Relaxed structures from a DFT study of the aqueous cleavage of the Si-O bond of Si(NH2)3-OSiH3 (a cluster model of silicon oxynitride) by HF with H3O⁺; 3 further explicit waters, its parts already together

They can include metastable forms and fragments. Learned potentials proposed many of the starting structures.

The reactants' complex (1 F, 19 H, 3 N, 5 O and 2 Si atoms, charge +1, singlet), relaxed in B3LYP-D4 in a continuum of water:
30
pbc="F F F"
N -0.15 1.212 0.132
Si -1.509 0.138 0.726
N -0.723 -1.366 0.891
N -2.773 0.025 -0.371
O -1.99 0.919 2.055
Si -2.414 1.035 3.645
F 2.072 0.124 1.469
O 3.149 1.085 -2.255
O 0.699 -2.02 -1.48
O 2.982 -0.926 -0.461
O 0.487 0.482 -2.554
H 0.066 1.04 -0.877
H -0.366 2.211 0.231
H 0.126 -1.395 1.46
H -1.31 -2.171 1.117
H -2.7 -0.501 -1.239
H -3.55 0.681 -0.376
H -1.766 2.239 4.21
H -1.958 -0.177 4.367
H -3.886 1.158 3.741
H 0.551 -2.919 -1.809
H 3.675 0.896 -3.047
H 2.209 0.962 -2.53
H 2.233 -1.443 -0.855
H 0.114 -1.906 -0.687
H 0.728 1.029 0.659
H 2.497 -0.352 0.617
H 3.155 -0.2 -1.122
H 0.484 -0.489 -2.375
H -0.131 0.629 -3.285

The products' complex (1 F, 19 H, 3 N, 5 O and 2 Si atoms, charge +1, singlet), relaxed in B3LYP-D4 in a continuum of water:
30
pbc="F F F"
N -0.739 -0.097 1.685
Si -0.625 -0.745 -0.144
N -2.505 -0.268 -0.467
N -0.636 -1.457 -1.962
O 3.175 0.127 0.082
Si 3.912 0.341 -1.382
F -1.24 -2.241 0.407
O 1.007 -1.288 0.113
O 1.485 1.975 1.232
O -0.168 0.778 -0.753
O -3.458 1.066 1.993
H -1.636 0.339 1.947
H -0.01 0.607 1.856
H -2.592 0.381 -1.254
H -3.087 -1.084 -0.682
H 0.317 -1.715 -2.234
H -0.962 -0.783 -2.662
H 4.274 -0.964 -1.994
H 5.139 1.135 -1.137
H 3.033 1.074 -2.33
H -1.208 -2.301 -2.066
H -3.622 2.022 1.998
H 2.345 -0.452 0.096
H 0.416 1.301 -0.171
H -4.163 0.685 2.54
H 1.087 -2.156 0.532
H 1.735 2.909 1.178
H -2.955 0.201 0.335
H -0.579 -0.858 2.351
H 2.258 1.469 0.894

An intermediate (1 F, 19 H, 3 N, 5 O and 2 Si atoms, charge +1, singlet), relaxed in B3LYP-D4 in a continuum of water:
30
pbc="F F F"
N 2.662 0.844 -0.053
Si 1.03 -0.184 -0.376
N 0.028 1.235 0.466
N -0.585 -1.209 -0.726
O 0.81 0.637 -1.867
Si 1.292 0.412 -3.411
F 1.955 -1.425 -1.08
O -3.279 -0.223 2.363
O -2.76 0.673 -0.139
O 1.166 -0.896 1.205
O -0.798 -1.111 3.053
H 3.475 0.348 -0.434
H 2.852 0.982 0.944
H 0.319 2.155 0.122
H 0.133 1.246 1.485
H -0.729 -1.947 -0.031
H -1.446 -0.641 -0.736
H 0.748 1.523 -4.231
H 2.774 0.418 -3.531
H 0.784 -0.873 -3.963
H -0.531 -1.672 -1.638
H -2.382 -0.559 2.621
H -3.864 -0.994 2.411
H -0.075 -1.018 2.378
H -3.376 1.364 -0.424
H -3.066 0.375 0.757
H 1.659 -1.729 1.21
H -0.99 1.173 0.273
H 2.658 1.769 -0.494
H -0.462 -0.671 3.848

An intermediate (1 F, 19 H, 3 N, 5 O and 2 Si atoms, charge +1, singlet), relaxed in B3LYP-D4 in a continuum of water:
30
pbc="F F F"
N 1.951 -0.473 0.232
Si 0.559 0.381 -0.27
N 1.524 1.09 -1.816
N -0.615 -0.45 -1.415
O 0.077 1.896 0.087
Si -0.229 3.122 1.137
F -2.904 0.662 -1.245
O 1.513 -3.269 -0.487
O -2.832 0.416 1.265
O -0.387 -0.312 1.141
O -0.393 -2.872 1.433
H 2.026 -0.78 1.2
H 2.871 -0.254 -0.144
H 0.916 1.647 -2.428
H 2.27 1.727 -1.513
H -1.602 0.037 -1.382
H -0.335 -0.481 -2.401
H -1.487 3.785 0.725
H -0.365 2.598 2.517
H 0.891 4.091 1.083
H -0.783 -1.425 -1.138
H 1.153 -3.366 -1.382
H 1.751 -2.316 -0.408
H -0.379 -1.323 1.304
H 0.272 -3.167 0.76
H -3.05 1.242 1.723
H -1.357 0.012 1.267
H 1.971 0.381 -2.41
H -0.055 -3.181 2.288
H -2.972 0.584 0.276

An intermediate (1 F, 19 H, 3 N, 5 O and 2 Si atoms, charge +1, singlet), relaxed in B3LYP-D4 in a continuum of water:
30
pbc="F F F"
N 0.479 -1.186 1.666
Si 0.656 -1.154 -0.282
N 0.844 -1.106 -2.242
N 1.478 -2.648 -0.242
O -0.987 -1.063 -0.398
Si -2.455 -0.966 -1.099
F -0.659 1.404 2.635
O 2.025 1.647 2.03
O -0.289 2.218 -1.3
O 1.413 0.33 -0.271
O -1.808 2.487 0.852
H 1.373 -1.224 2.166
H -0.019 -0.356 2.018
H 0.43 -0.26 -2.645
H 0.403 -1.902 -2.714
H 1.673 0.767 0.58
H 1.668 -3.17 0.608
H -3.243 0.11 -0.45
H -2.324 -0.666 -2.548
H -3.171 -2.256 -0.935
H 1.816 -3.136 -1.066
H 2.316 2.552 1.838
H 1.114 1.738 2.376
H 0.413 1.597 -0.988
H 0.175 3.03 -1.553
H -1.257 2.412 0.014
H -1.181 1.869 1.846
H 1.828 -1.103 -2.531
H -0.064 -2 1.973
H -2.648 2.037 0.661

An intermediate (1 F, 19 H, 3 N, 5 O and 2 Si atoms, charge +1, singlet), relaxed in B3LYP-D4 in a continuum of water:
30
pbc="F F F"
N -2.208 -1.26 1.161
Si -0.461 -0.598 0.53
N 1.34 0.066 0.116
N -0.873 -0.872 -1.214
O 0.203 -2.19 0.712
Si 0.838 -3.021 1.961
F -0.109 -0.224 2.183
O 0.314 0.72 -2.994
O -0.389 2.587 -1.414
O -1.151 1.047 0.381
O 1.885 3.247 -0.267
H -2.977 -0.64 0.897
H -2.42 -2.184 0.775
H 2.006 -0.206 0.845
H 1.692 -0.328 -0.761
H 1.837 3.958 0.392
H -1.828 -0.589 -1.442
H 2.067 -2.375 2.502
H -0.128 -3.182 3.082
H 1.21 -4.376 1.476
H -0.794 -1.854 -1.476
H -1.15 1.53 1.22
H -0.111 0.026 -2.355
H 2.61 3.502 -0.86
H -0.175 0.651 -3.828
H -0.103 1.927 -2.158
H 0.468 2.955 -1.035
H 1.41 1.086 0.029
H -2.24 -1.351 2.181
H -0.764 1.946 -0.639

An intermediate (1 F, 19 H, 3 N, 5 O and 2 Si atoms, charge +1, singlet), relaxed in B3LYP-D4 in a continuum of water:
30
pbc="F F F"
N -2.262 1.391 0.942
Si -1.308 -0.115 0.118
N -0.634 0.904 -1.189
N -0.243 -1.658 -0.415
O 0.171 0.347 1.25
Si 0.374 -0.15 2.861
F -1.793 -1.029 1.487
O 2.238 1.291 0.184
O 0.928 -0.176 -3.155
O -2.655 -0.594 -0.813
O 2.798 -0.833 -1.331
H -1.638 2.143 1.25
H -2.819 1.115 1.757
H -0.045 1.682 -0.893
H 0.313 0.193 -2.438
H -0.509 -1.96 -1.356
H 0.766 -1.479 -0.443
H 0.499 -1.618 2.944
H -0.747 0.359 3.674
H 1.642 0.49 3.274
H -0.387 -2.462 0.204
H 3.685 -0.945 -1.704
H 1.026 0.775 0.811
H 2.195 -0.655 -2.103
H 2.569 0.527 -0.371
H 2.933 1.472 0.837
H 0.455 -0.933 -3.532
H -1.38 1.309 -1.757
H -2.913 1.808 0.27
H -3.261 -1.198 -0.363

An intermediate (1 F, 19 H, 3 N, 5 O and 2 Si atoms, charge +1, singlet), relaxed in B3LYP-D4 in a continuum of water:
30
pbc="F F F"
N 2.749 -0.058 1.042
Si 0.838 0.303 1.518
N 0.594 -1.427 1.642
N 1.371 1.376 2.737
O 0.634 0.858 -0.045
Si 0.266 2.239 -0.837
F -0.824 0.603 1.927
O 0.119 -2.352 -0.896
O -1.665 0.228 -3.738
O -2.893 0.157 0.287
O -2.041 -1.281 -1.652
H 3.234 0.804 0.775
H 3.299 -0.484 1.795
H 1.383 -2.001 1.939
H -0.228 -1.711 2.174
H 0.721 1.83 3.371
H 2.34 1.556 2.978
H 0.326 1.962 -2.293
H 1.242 3.311 -0.514
H -1.096 2.719 -0.494
H -1.503 -0.292 -4.542
H 0.298 -2.038 0.049
H 0.037 -3.317 -0.842
H -2.385 -0.7 -0.876
H -0.886 0.802 -3.65
H 2.816 -0.685 0.235
H -2.155 0.32 0.92
H -3.577 -0.304 0.796
H -1.148 -1.73 -1.352
H -1.865 -0.688 -2.456

An intermediate (1 F, 19 H, 3 N, 5 O and 2 Si atoms, charge +1, singlet), relaxed in B3LYP-D4 in a continuum of water:
30
pbc="F F F"
N -0.141 -2.624 0.739
Si -0.168 -0.832 1.459
N -1.687 -0.517 0.712
N -0.169 0.899 2.309
O 1.255 -0.519 0.72
Si 2.446 0.235 -0.107
F -0.035 -1.496 2.955
O 0.015 2.542 -2.112
O -0.337 3.149 0.536
O -1.15 0.063 -2.034
O 0.177 -2.375 -2.146
H -0.95 -3.194 1.007
H -0.087 -2.621 -0.299
H -2.254 0.274 1.013
H -2.297 -1.292 0.454
H 0.688 1.038 2.854
H -0.222 1.695 1.637
H 2.135 0.233 -1.555
H 3.715 -0.495 0.128
H 2.591 1.634 0.364
H -0.945 1.016 2.969
H 0.938 2.435 -2.387
H -0.372 1.632 -2.146
H -2 0.068 -2.5
H 0.318 3.815 0.791
H -0.154 2.961 -0.418
H -0.304 -1.52 -2.236
H -1.377 -0.069 -1.076
H 0.687 -3.131 1.066
H -0.316 -3.001 -2.698

An intermediate (1 F, 19 H, 3 N, 5 O and 2 Si atoms, charge +1, singlet), relaxed in B3LYP-D4 in a continuum of water:
30
pbc="F F F"
N -1.938 -1.138 0.928
Si -0.195 -0.577 0.24
N 1.567 0.106 -0.25
N -0.695 -0.73 -1.478
O 0.422 -2.17 0.346
Si 1.146 -3.069 1.5
F 0.21 -0.212 1.863
O 0.61 0.695 -3.395
O -0.311 2.705 -1.839
O -0.867 1.175 0.191
O -0.752 2.683 2.356
H -2.666 -0.432 0.787
H -2.259 -1.992 0.461
H 2.201 0.139 0.553
H 2.005 -0.499 -0.951
H -0.785 3.631 2.148
H -1.613 -0.333 -1.686
H 2.424 -2.459 1.956
H 0.27 -3.256 2.687
H 1.446 -4.405 0.925
H -0.724 -1.705 -1.779
H -0.787 1.731 1.022
H 1.565 0.537 -3.343
H 0.07 2.568 2.859
H 0.195 0.09 -2.693
H 0.119 2.081 -2.483
H 0.373 3.351 -1.603
H 1.548 1.048 -0.651
H -1.914 -1.34 1.932
H -0.665 1.775 -0.604
